Relaxed structures from a DFT study of Si on C's site near the interface of SiO2 on the polar faces of 4H-SiC

They can include metastable forms and reference structures, such as a clean host or a free molecule. Learned potentials proposed many of the starting structures, and made any amorphous part.

A periodic cell (C90H8O63Si121, charge +2), relaxed in r2SCAN:
282
Lattice="11.0972 0 0 -0.4268 11.089 0 -0.8096 0.6209 25.9901" pbc="T T T"
C 4.066 4.632 0.486
C 4.933 1.632 0.624
C 3.178 7.623 0.602
C 10.856 0.104 0.736
C 7.968 1.036 0.704
C 1.889 2.379 0.732
C 7.037 3.884 0.749
C 0.973 5.294 0.695
C 6.168 6.859 0.674
C 8.286 9.02 0.68
C 2.322 10.556 0.729
C 10.016 3.044 0.758
C 9.191 6.059 0.783
C 0.19 8.284 0.777
C 5.309 9.811 0.758
Si 2.76 5.856 1.14
Si 3.628 2.898 1.205
Si 7.038 10.316 1.238
Si 1.462 0.657 1.347
Si 6.596 2.17 1.315
Si 5.743 5.129 1.265
Si 7.857 7.322 1.329
Si 4.884 8.081 1.303
Si 1.901 8.817 1.312
Si 4.036 11.039 1.33
Si 0.604 3.573 1.354
Si 8.741 4.312 1.36
Si -0.22 6.589 1.413
Si 9.988 9.497 1.352
Si 9.639 1.358 1.466
C 3.624 2.896 3.137
C 2.755 5.842 3.1
C 1.474 0.664 3.234
C 6.604 2.146 3.206
C 0.621 3.605 3.236
C 8.742 4.356 3.235
C 5.736 5.109 3.17
C 7.884 7.314 3.216
C 4.888 8.064 3.191
C 1.908 8.801 3.205
C 10.008 9.517 3.24
C 7.043 10.305 3.165
C 4.041 11.028 3.214
C 9.612 1.381 3.304
C -0.216 6.568 3.267
Si 6.179 0.422 3.824
Si 3.188 1.174 3.82
Si 5.316 3.385 3.805
Si 2.34 4.128 3.784
Si 7.443 5.591 3.832
Si 4.455 6.336 3.797
Si 1.503 7.071 3.826
Si 6.597 8.568 3.813
Si 3.61 9.295 3.827
Si 0.217 1.891 3.894
Si 8.313 2.631 3.851
Si 10.45 4.841 3.865
Si 9.587 7.803 3.869
Si 0.625 10.024 3.856
Si 8.732 10.747 3.875
C 6.179 0.412 5.721
C 3.19 1.168 5.727
C 8.323 2.634 5.73
C 5.322 3.379 5.71
C 2.338 4.134 5.696
C 7.449 5.593 5.733
C 4.461 6.335 5.712
C 1.497 7.07 5.729
C 6.597 8.562 5.723
C 3.61 9.281 5.719
C 0.212 1.895 5.778
C 10.45 4.849 5.752
C 9.591 7.805 5.759
C 0.629 10.027 5.761
C 8.731 10.753 5.765
Si 6.618 2.141 6.309
Si 3.606 2.903 6.318
Si 5.737 5.103 6.343
Si 4.891 8.058 6.35
Si 4.039 10.997 6.322
Si 1.493 0.666 6.384
Si 9.591 1.394 6.365
Si 0.645 3.628 6.36
Si 8.739 4.36 6.351
Si 2.767 5.842 6.36
Si -0.209 6.576 6.356
Si 7.872 7.324 6.351
Si 1.913 8.791 6.367
Si 10.018 9.53 6.385
Si 7.022 10.276 6.377
C 6.629 2.141 8.182
C 3.594 2.913 8.21
C 8.744 4.361 8.241
C 5.734 5.105 8.246
C -0.206 6.581 8.241
C 7.868 7.333 8.237
C 4.03 10.979 8.208
C 1.493 0.671 8.293
C 9.59 1.394 8.251
C 0.651 3.631 8.253
C 2.763 5.841 8.272
C 4.891 8.056 8.258
C 1.91 8.79 8.269
C 10.017 9.537 8.279
C 7.017 10.283 8.285
Si 4.899 1.642 8.67
Si 10.047 3.108 8.846
Si 7.014 3.855 8.828
Si 9.172 6.117 8.825
Si 7.885 0.922 8.9
Si 1.922 2.405 8.91
Si 4.037 4.607 8.905
Si 1.058 5.349 8.907
Si 6.172 6.827 8.886
Si 3.194 7.564 8.91
Si 0.202 8.299 8.897
Si 8.302 9.049 8.902
Si 5.311 9.775 8.907
Si 2.34 10.509 8.903
Si -0.653 11.265 8.904
C 10.056 3.103 10.72
C 7.04 3.895 10.694
C 9.175 6.142 10.682
C 7.917 0.923 10.833
C 1.891 2.422 10.84
C 4.032 4.654 10.836
C 1.052 5.352 10.83
C 6.176 6.823 10.792
C 3.189 7.578 10.829
C 0.178 8.289 10.795
C 8.293 9.056 10.804
C 5.32 9.739 10.831
C 2.284 10.469 10.808
C -0.655 11.274 10.803
Si 4.89 1.646 10.876
Si 8.767 4.404 11.133
Si 1.474 0.673 11.437
Si 5.783 5.106 11.421
Si -0.263 6.577 11.419
Si 7.884 7.313 11.406
Si 1.855 8.771 11.446
Si 10.008 9.547 11.414
Si 9.626 1.433 11.483
Si 0.578 3.654 11.492
Si 2.74 5.884 11.491
Si 4.904 8.028 11.491
Si 7.017 10.285 11.466
Si 6.861 2.284 11.612
Si 3.937 10.756 11.625
Si 3.423 3.105 11.688
C 8.751 4.336 12.862
C 1.487 0.682 13.288
C 5.823 5.081 13.301
C -0.284 6.544 13.32
C 7.905 7.276 13.3
C 1.872 8.793 13.323
C 10.018 9.566 13.282
C 7.022 10.282 13.349
C 0.565 3.637 13.437
C 2.777 5.866 13.397
C 4.919 8.047 13.434
C 9.6 1.457 13.459
C 6.673 2.191 13.503
C 4.008 10.929 13.507
C 3.56 2.958 13.583
Si 7.649 5.452 13.836
Si 10.204 4.818 13.893
Si 1.41 7.083 13.947
Si 9.595 7.827 13.879
Si 0.615 10.049 13.922
Si 6.179 0.411 14.025
Si 3.158 1.137 14.026
Si 0.237 1.879 14.032
Si 8.401 2.902 13.984
Si 5.367 3.433 14.042
Si 4.553 6.299 13.97
Si 6.663 8.526 13.994
Si 8.733 10.779 13.964
Si 2.212 4.231 14.142
Si 3.543 9.18 14.118
C 8.754 4.451 15.198
H 1.248 7.148 15.393
O 9.535 7.957 15.505
O 6.048 0.414 15.63
O 2.953 1.022 15.647
O 4.774 6.163 15.592
O 6.987 8.565 15.619
O 0.661 10.225 15.562
O 8.731 10.521 15.589
O 0.442 1.676 15.681
O 5.536 3.651 15.659
O 1.901 4.528 15.727
O 3.293 8.883 15.707
Si 8.481 9.012 16.174
Si 1.522 0.549 16.277
H 8.742 4.51 16.283
Si 5.163 4.93 16.592
Si 6.224 0.737 17.197
H 10.429 1.835 17.163
Si 2.354 5.133 17.18
O 2.402 6.745 17.177
Si 3.061 8.229 17.195
O 7.46 1.768 17.319
O 3.838 4.552 17.428
O 6.238 5.316 17.72
O 8.741 8.961 17.736
O 4.891 1.458 17.78
O 4.537 8.158 17.827
O 6.073 10.39 17.905
O 1.212 11.514 17.869
O 10.019 1.549 17.988
O 2.085 9.122 18.116
Si 8.598 2.162 18.405
O 1.466 4.553 18.391
O 8.697 3.786 18.515
O 8.94 6.485 18.715
Si 5.566 9.054 18.683
Si 8.381 7.986 18.978
Si 1.463 10.338 18.991
O 6.769 8.059 19.088
Si 4.558 2.21 19.186
O 2.992 2.585 19.309
Si 5.878 5.045 19.324
O 5.484 3.485 19.444
Si 8.702 5.078 19.5
Si 1.875 3.669 19.708
O 0.037 10.027 19.662
O 8.138 1.457 19.786
H 4.824 5.927 19.814
O 4.816 9.541 20.01
O 7.239 5.228 20.179
O 2.482 10.683 20.218
O 4.972 1.151 20.324
O 0.53 2.953 20.255
O 9.037 8.591 20.308
O 9.823 4.862 20.634
Si 4.04 10.76 20.708
Si 10.075 9.706 20.838
O 2.433 4.632 20.914
Si 8.651 1.175 21.289
Si -0.525 3.597 21.319
O 9.242 11.002 21.327
O 9.487 2.493 21.744
O 1.052 6.706 21.746
O -0.227 9.047 22.087
O 7.338 0.928 22.22
Si 1.638 5.255 22.188
O 4.507 10.654 22.255
O 0.39 4.236 22.522
Si 0.195 7.649 22.745
Si 5.618 11.517 23.075
O 9.962 6.806 23.182
O 2.518 5.532 23.521
O 5.228 1.571 23.84
O 1.138 7.919 24.044
O 8.827 4.463 24.083
O 4.099 3.702 24.2
O 3.945 8.177 24.248
O 2.616 1.587 24.345
O 9.777 2.031 24.301
O 5.09 5.983 24.295
O 6.693 8.237 24.256
O 2.402 10.115 24.313
O 8.715 10.369 24.311
O 6.161 10.648 24.316
O 0.004 11.226 24.308
Si 9.59 5.878 24.438
Si 3.682 5.18 24.586
Si 4.068 2.208 24.726
Si 2.449 8.559 24.736
Si 5.331 7.509 24.789
Si 7.325 9.662 24.811
Si 1.504 11.315 24.87
Si 9.639 11.619 24.856
Si 8.803 3.119 25.016
O 7.454 2.131 25.304
O -0.097 5.673 25.268
O 8.561 6.771 25.339
H 0.998 3.011 25.626
H 6.259 4.495 25.644
H -0.643 8.856 25.671
H 4.467 10.44 25.655

A periodic cell (C90H8O63Si121, charge +3, net moment 1 μB), relaxed in r2SCAN:
282
Lattice="11.0972 0 0 -0.4268 11.089 0 -0.8096 0.6209 25.9901" pbc="T T T"
C 4.061 4.631 0.484
C 4.931 1.631 0.622
C 3.182 7.622 0.597
C 10.86 0.101 0.73
C 7.969 1.031 0.697
C 1.89 2.378 0.728
C 10.014 3.034 0.749
C 7.032 3.878 0.743
C 0.96 5.277 0.675
C 6.178 6.853 0.67
C 8.293 9.018 0.675
C 2.325 10.557 0.724
C 9.206 6.037 0.756
C 0.198 8.284 0.77
C 5.312 9.809 0.753
Si 2.768 5.867 1.147
Si 3.628 2.896 1.206
Si 7.037 10.316 1.236
Si 1.464 0.654 1.346
Si 6.593 2.164 1.313
Si 5.742 5.127 1.267
Si 7.856 7.337 1.336
Si 4.889 8.083 1.303
Si 1.91 8.824 1.312
Si 4.037 11.039 1.328
Si 0.596 3.558 1.357
Si 8.738 4.294 1.357
Si -0.213 6.611 1.426
Si 9.99 9.501 1.353
Si 9.639 1.349 1.464
C 3.624 2.894 3.135
C 2.753 5.842 3.096
C 1.475 0.663 3.23
C 6.606 2.143 3.203
C 0.621 3.603 3.232
C 8.743 4.354 3.229
C 5.737 5.106 3.168
C 7.89 7.31 3.213
C 4.89 8.061 3.188
C 1.91 8.8 3.202
C 10.011 9.515 3.238
C 7.046 10.302 3.162
C 4.043 11.026 3.211
C 9.613 1.379 3.3
C -0.216 6.567 3.264
Si 6.18 0.42 3.823
Si 3.19 1.172 3.818
Si 8.314 2.627 3.849
Si 5.317 3.382 3.804
Si 2.342 4.125 3.783
Si 7.444 5.586 3.832
Si 4.457 6.334 3.798
Si 1.508 7.074 3.829
Si 6.598 8.568 3.814
Si 3.614 9.295 3.827
Si 0.219 1.888 3.894
Si 10.45 4.837 3.865
Si 9.588 7.807 3.875
Si 0.629 10.025 3.857
Si 8.734 10.746 3.875
C 6.181 0.41 5.719
C 3.191 1.166 5.725
C 8.325 2.634 5.727
C 5.324 3.378 5.707
C 2.339 4.132 5.694
C 10.451 4.848 5.749
C 7.451 5.591 5.731
C 4.462 6.333 5.71
C 1.498 7.068 5.728
C 6.598 8.559 5.721
C 3.611 9.279 5.717
C 0.213 1.893 5.777
C 9.593 7.804 5.759
C 0.631 10.026 5.76
C 8.733 10.752 5.764
Si 6.62 2.141 6.304
Si 3.608 2.901 6.313
Si 5.738 5.102 6.341
Si 4.891 8.056 6.348
Si 4.039 10.995 6.318
Si 1.494 0.665 6.383
Si 9.592 1.393 6.364
Si 0.646 3.627 6.358
Si 8.741 4.359 6.351
Si 2.768 5.84 6.359
Si -0.208 6.574 6.356
Si 7.873 7.323 6.351
Si 1.914 8.79 6.367
Si 10.02 9.53 6.386
Si 7.023 10.275 6.375
C 6.632 2.142 8.177
C 3.598 2.911 8.209
C 8.747 4.36 8.24
C 5.736 5.105 8.245
C -0.204 6.579 8.241
C 7.87 7.332 8.236
C 4.03 10.976 8.204
C 1.493 0.669 8.293
C 9.59 1.394 8.251
C 0.654 3.629 8.254
C 2.765 5.839 8.272
C 4.892 8.055 8.257
C 1.911 8.788 8.268
C 10.018 9.536 8.279
C 7.017 10.283 8.284
Si 4.904 1.638 8.657
Si 10.049 3.106 8.845
Si 7.016 3.856 8.824
Si 9.173 6.118 8.824
Si 7.884 0.922 8.895
Si 1.927 2.402 8.906
Si 4.04 4.605 8.902
Si 1.06 5.347 8.907
Si 6.173 6.828 8.885
Si 3.195 7.562 8.909
Si 0.202 8.298 8.897
Si 8.302 9.049 8.902
Si 5.311 9.775 8.903
Si 2.34 10.507 8.9
Si -0.654 11.264 8.902
C 10.063 3.101 10.722
C 7.042 3.901 10.693
C 9.176 6.145 10.682
C 7.897 0.93 10.832
C 1.912 2.415 10.839
C 4.04 4.645 10.836
C 1.054 5.35 10.831
C 6.175 6.83 10.792
C 3.19 7.575 10.83
C 0.176 8.288 10.794
C 8.29 9.06 10.803
C 5.315 9.749 10.829
C 2.279 10.465 10.806
C -0.663 11.276 10.803
Si 4.892 1.641 10.863
Si 8.773 4.41 11.134
Si 1.469 0.669 11.442
Si 5.786 5.116 11.427
Si -0.264 6.578 11.423
Si 7.884 7.318 11.409
Si 1.85 8.768 11.449
Si 10.005 9.547 11.417
Si 9.622 1.438 11.491
Si 0.582 3.658 11.501
Si 2.738 5.885 11.498
Si 4.901 8.032 11.495
Si 7.012 10.287 11.47
Si 6.865 2.307 11.623
Si 3.923 10.755 11.631
Si 3.421 3.119 11.707
C 8.752 4.335 12.863
C 1.485 0.682 13.29
C 5.824 5.084 13.303
C -0.284 6.545 13.321
C 7.905 7.278 13.301
C 1.871 8.793 13.324
C 10.017 9.567 13.283
C 0.566 3.636 13.44
C 2.777 5.866 13.401
C 4.918 8.049 13.435
C 7.02 10.284 13.351
C 9.597 1.458 13.461
C 6.668 2.193 13.503
C 4.005 10.931 13.507
C 3.562 2.957 13.587
Si 7.649 5.455 13.84
Si 10.203 4.82 13.898
Si 9.593 7.829 13.884
Si 0.612 10.049 13.927
Si 6.177 0.41 14.03
Si 3.155 1.136 14.032
Si 0.235 1.879 14.038
Si 8.401 2.905 13.99
Si 4.554 6.302 13.977
Si 1.408 7.084 13.953
Si 6.663 8.528 13.999
Si 8.731 10.778 13.968
Si 5.369 3.439 14.053
Si 3.541 9.179 14.124
Si 2.208 4.235 14.152
C 8.752 4.454 15.201
H 1.247 7.147 15.399
O 9.534 7.958 15.508
O 6.042 0.42 15.63
O 4.776 6.166 15.596
O 6.987 8.566 15.621
O 0.659 10.227 15.563
O 8.729 10.522 15.591
O 2.95 1.024 15.65
O 0.44 1.678 15.683
O 5.539 3.657 15.665
O 1.897 4.529 15.733
O 3.289 8.883 15.709
Si 8.48 9.014 16.18
Si 1.519 0.55 16.284
H 8.739 4.512 16.286
Si 5.162 4.935 16.602
Si 6.224 0.739 17.201
H 10.438 1.853 17.183
Si 2.35 5.135 17.189
O 2.398 6.747 17.177
Si 3.059 8.23 17.201
O 7.463 1.767 17.314
O 3.835 4.553 17.43
O 6.236 5.321 17.728
O 8.741 8.964 17.741
O 4.893 1.463 17.784
O 4.536 8.158 17.826
O 1.635 0.43 17.873
O 6.072 10.389 17.901
O 10.019 1.552 17.998
O 2.082 9.126 18.116
Si 8.595 2.164 18.406
O 1.463 4.553 18.398
O 8.693 3.789 18.513
O 8.938 6.488 18.715
Si 5.565 9.055 18.683
Si 8.378 7.988 18.982
Si 1.459 10.34 18.994
O 6.767 8.06 19.09
Si 4.558 2.213 19.19
O 2.991 2.583 19.309
Si 5.877 5.049 19.334
O 5.48 3.49 19.451
Si 8.701 5.081 19.499
Si 1.874 3.665 19.711
O 0.032 10.029 19.659
O 8.129 1.46 19.787
H 4.824 5.933 19.824
O 4.813 9.544 20.009
O 7.24 5.23 20.186
O 2.476 10.685 20.222
O 4.97 1.153 20.329
O 0.53 2.95 20.263
O 9.033 8.592 20.314
O 9.824 4.865 20.632
Si 4.035 10.761 20.705
Si 10.07 9.712 20.835
O 2.432 4.626 20.921
Si 8.646 1.179 21.287
Si -0.53 3.598 21.318
O 9.239 11.007 21.329
O 9.479 2.498 21.747
O 1.056 6.71 21.743
O -0.228 9.056 22.087
O 7.337 0.928 22.225
Si 1.633 5.255 22.185
O 4.5 10.652 22.255
O 0.378 4.245 22.527
Si 0.2 7.658 22.733
Si 5.615 11.511 23.069
O 9.961 6.811 23.17
O 2.506 5.531 23.528
O 5.231 1.56 23.85
O 1.138 7.923 24.04
O 8.82 4.459 24.079
O 4.103 3.701 24.199
O 3.953 8.179 24.246
O 2.612 1.591 24.343
O 9.778 2.026 24.296
O 5.09 5.979 24.294
O 6.711 8.219 24.262
O 2.41 10.117 24.312
O 8.719 10.362 24.309
O 6.158 10.631 24.307
O 0.007 11.219 24.304
Si 9.586 5.87 24.405
Si 3.68 5.177 24.578
Si 4.068 2.206 24.721
Si 2.453 8.56 24.725
Si 5.336 7.505 24.781
Si 7.328 9.659 24.802
Si 9.643 11.613 24.847
Si 1.507 11.315 24.863
Si 8.799 3.107 25.007
O 7.45 2.124 25.3
O -0.113 5.715 25.273
O 8.58 6.768 25.345
H 0.997 3.011 25.622
H 6.254 4.487 25.638
H -0.636 8.853 25.665
H 4.47 10.439 25.65

A periodic cell (C90H8O63Si121, charge +4), relaxed in r2SCAN:
282
Lattice="11.0972 0 0 -0.4268 11.089 0 -0.8096 0.6209 25.9901" pbc="T T T"
C 4.06 4.63 0.48
C 4.93 1.631 0.617
C 3.182 7.624 0.59
C 10.86 0.102 0.724
C 7.974 1.035 0.681
C 1.889 2.38 0.722
C 10.012 3.035 0.741
C 7.029 3.878 0.737
C 0.956 5.273 0.658
C 9.213 6.037 0.742
C 6.179 6.853 0.665
C 8.294 9.02 0.67
C 5.31 9.81 0.746
C 2.325 10.56 0.718
C 0.2 8.286 0.763
Si 2.766 5.874 1.144
Si 3.625 2.901 1.204
Si 7.03 10.32 1.233
Si 1.461 0.657 1.343
Si 6.583 2.169 1.312
Si 5.736 5.132 1.266
Si 7.848 7.347 1.336
Si 4.884 8.087 1.301
Si 1.911 8.83 1.31
Si 4.032 11.044 1.326
Si 0.589 3.559 1.356
Si 8.733 4.298 1.355
Si -0.218 6.622 1.427
Si 9.986 9.507 1.353
Si 9.639 1.353 1.463
C 3.625 2.893 3.131
C 2.752 5.841 3.091
C 1.476 0.663 3.226
C 6.609 2.14 3.198
C 0.621 3.604 3.228
C 8.744 4.355 3.224
C 5.737 5.106 3.164
C 7.893 7.309 3.209
C 4.891 8.06 3.184
C 1.911 8.801 3.198
C 10.013 9.515 3.235
C 7.049 10.302 3.156
C 4.044 11.025 3.208
C 9.615 1.379 3.297
C -0.213 6.566 3.26
Si 6.178 0.421 3.827
Si 3.189 1.173 3.82
Si 5.315 3.384 3.804
Si 2.342 4.126 3.784
Si 7.442 5.587 3.836
Si 4.455 6.336 3.8
Si 1.509 7.077 3.833
Si 6.595 8.571 3.817
Si 3.612 9.297 3.83
Si 0.219 1.889 3.896
Si 8.314 2.629 3.851
Si 10.449 4.838 3.867
Si 9.587 7.811 3.879
Si 0.629 10.028 3.86
Si 8.733 10.749 3.877
C 6.183 0.409 5.719
C 3.193 1.165 5.723
C 8.327 2.634 5.725
C 5.326 3.377 5.703
C 2.341 4.131 5.69
C 10.453 4.848 5.747
C 7.452 5.591 5.73
C 4.462 6.333 5.708
C 1.499 7.068 5.727
C 6.599 8.559 5.718
C 3.613 9.278 5.716
C 0.215 1.893 5.775
C 9.594 7.804 5.758
C 0.632 10.026 5.758
C 8.735 10.751 5.762
Si 6.623 2.141 6.307
Si 3.609 2.901 6.315
Si 5.741 5.102 6.344
Si 4.041 10.994 6.322
Si 1.496 0.663 6.387
Si 9.595 1.393 6.368
Si 0.649 3.626 6.362
Si 8.743 4.358 6.354
Si 2.769 5.838 6.362
Si -0.206 6.573 6.361
Si 7.875 7.322 6.355
Si 4.893 8.055 6.353
Si 1.915 8.789 6.372
Si 10.022 9.529 6.39
Si 7.026 10.274 6.38
C 6.634 2.141 8.177
C 3.601 2.909 8.207
C 8.749 4.359 8.24
C 5.738 5.104 8.243
C -0.202 6.579 8.241
C 7.871 7.332 8.236
C 4.032 10.975 8.205
C 1.494 0.669 8.292
C 9.591 1.393 8.251
C 0.657 3.628 8.253
C 2.767 5.838 8.271
C 4.893 8.054 8.256
C 1.913 8.787 8.269
C 10.02 9.535 8.279
C 7.019 10.282 8.284
Si 4.907 1.638 8.657
Si 10.052 3.106 8.847
Si 7.018 3.857 8.826
Si 9.175 6.117 8.827
Si 7.886 0.922 8.897
Si 1.929 2.402 8.907
Si 4.041 4.604 8.904
Si 1.062 5.347 8.91
Si 6.175 6.828 8.889
Si 3.196 7.561 8.912
Si 0.203 8.297 8.901
Si 8.303 9.048 8.906
Si 5.312 9.774 8.907
Si 2.34 10.506 8.903
Si -0.653 11.264 8.906
C 10.066 3.099 10.722
C 7.04 3.9 10.693
C 9.177 6.144 10.682
C 7.892 0.93 10.832
C 1.918 2.412 10.838
C 4.042 4.642 10.836
C 1.055 5.349 10.831
C 6.176 6.83 10.791
C 3.191 7.573 10.83
C 0.176 8.287 10.795
C 8.291 9.06 10.804
C 5.315 9.748 10.83
C 2.28 10.465 10.807
C -0.664 11.276 10.804
Si 4.892 1.638 10.865
Si 8.775 4.409 11.137
Si 1.469 0.668 11.446
Si 5.786 5.116 11.431
Si -0.263 6.577 11.427
Si 7.885 7.316 11.413
Si 10.005 9.546 11.421
Si 9.624 1.438 11.497
Si 0.584 3.658 11.505
Si 2.738 5.884 11.502
Si 4.901 8.03 11.501
Si 1.851 8.766 11.454
Si 7.013 10.284 11.475
Si 6.872 2.31 11.63
Si 3.923 10.75 11.637
Si 3.421 3.122 11.714
C 8.751 4.332 12.864
C 1.484 0.681 13.29
C 5.825 5.082 13.304
C -0.284 6.543 13.323
C 7.905 7.276 13.303
C 1.871 8.792 13.326
C 10.017 9.565 13.285
C 0.567 3.635 13.44
C 2.778 5.864 13.402
C 4.918 8.048 13.436
C 7.02 10.282 13.352
C 9.596 1.456 13.462
C 6.665 2.191 13.502
C 4.005 10.929 13.509
C 3.563 2.956 13.588
Si 7.649 5.455 13.843
Si 10.203 4.82 13.901
Si 9.593 7.828 13.889
Si 0.612 10.048 13.931
Si 6.176 0.407 14.034
Si 3.154 1.134 14.037
Si 0.235 1.878 14.043
Si 8.401 2.904 13.995
Si 4.555 6.302 13.982
Si 1.408 7.083 13.958
Si 6.663 8.526 14.004
Si 8.731 10.776 13.973
Si 5.369 3.44 14.059
Si 3.54 9.177 14.129
Si 2.206 4.236 14.158
C 8.751 4.454 15.203
H 1.247 7.145 15.403
O 9.534 7.957 15.511
O 6.039 0.42 15.632
O 4.777 6.164 15.598
O 6.988 8.564 15.623
O 0.659 10.228 15.565
O 8.73 10.521 15.593
O 2.949 1.024 15.652
O 0.441 1.679 15.684
O 5.541 3.658 15.668
O 1.893 4.528 15.735
O 3.288 8.879 15.711
Si 8.481 9.013 16.187
Si 1.518 0.551 16.288
H 8.737 4.511 16.288
Si 5.162 4.935 16.608
Si 6.226 0.735 17.205
H 10.45 1.865 17.203
Si 2.348 5.134 17.194
O 2.397 6.745 17.177
Si 3.057 8.228 17.206
O 7.465 1.764 17.311
O 3.833 4.55 17.429
O 6.235 5.322 17.732
O 8.742 8.965 17.745
O 4.895 1.456 17.791
O 4.535 8.155 17.829
O 1.636 0.432 17.876
O 6.077 10.384 17.899
O 10.02 1.549 18.005
O 2.079 9.127 18.116
Si 8.595 2.165 18.404
O 1.462 4.55 18.402
O 8.694 3.789 18.508
O 8.94 6.488 18.714
Si 5.566 9.052 18.684
Si 8.378 7.986 18.985
Si 1.458 10.34 18.995
O 6.768 8.057 19.093
Si 4.56 2.211 19.195
O 2.993 2.581 19.312
Si 5.878 5.048 19.339
O 5.483 3.488 19.452
Si 8.701 5.08 19.495
Si 1.875 3.66 19.712
O 0.028 10.033 19.657
O 8.124 1.464 19.786
H 4.824 5.929 19.831
O 4.815 9.545 20.009
O 7.243 5.228 20.188
O 2.474 10.682 20.225
O 4.968 1.154 20.339
O 0.532 2.945 20.27
O 9.033 8.59 20.319
O 9.825 4.865 20.629
Si 4.033 10.759 20.703
Si 10.066 9.716 20.83
O 2.43 4.622 20.924
Si 8.644 1.181 21.282
Si -0.532 3.597 21.314
O 9.234 11.008 21.332
O 1.058 6.713 21.74
O 9.476 2.499 21.752
O -0.227 9.066 22.086
O 7.338 0.93 22.229
Si 1.628 5.255 22.18
O 4.496 10.646 22.256
O 0.369 4.25 22.531
Si 0.2 7.666 22.72
Si 5.612 11.507 23.059
O 9.959 6.819 23.161
O 2.498 5.53 23.53
O 5.232 1.553 23.855
O 1.133 7.927 24.036
O 8.813 4.462 24.075
O 4.111 3.703 24.199
O 3.954 8.182 24.242
O 2.607 1.599 24.341
O 9.77 2.022 24.295
O 5.09 5.979 24.293
O 6.718 8.213 24.264
O 2.416 10.122 24.31
O 8.721 10.355 24.307
O 6.155 10.628 24.305
O 0.007 11.219 24.299
Si 9.581 5.872 24.383
Si 3.678 5.178 24.566
Si 4.066 2.206 24.71
Si 2.452 8.562 24.712
Si 5.335 7.505 24.771
Si 7.327 9.659 24.791
Si 9.642 11.609 24.836
Si 1.508 11.318 24.851
Si 8.797 3.109 24.996
O 7.443 2.123 25.299
O -0.121 5.731 25.27
O 8.584 6.769 25.342
H 0.995 3.017 25.616
H 6.249 4.485 25.632
H 4.468 10.44 25.643
H -0.635 8.855 25.658
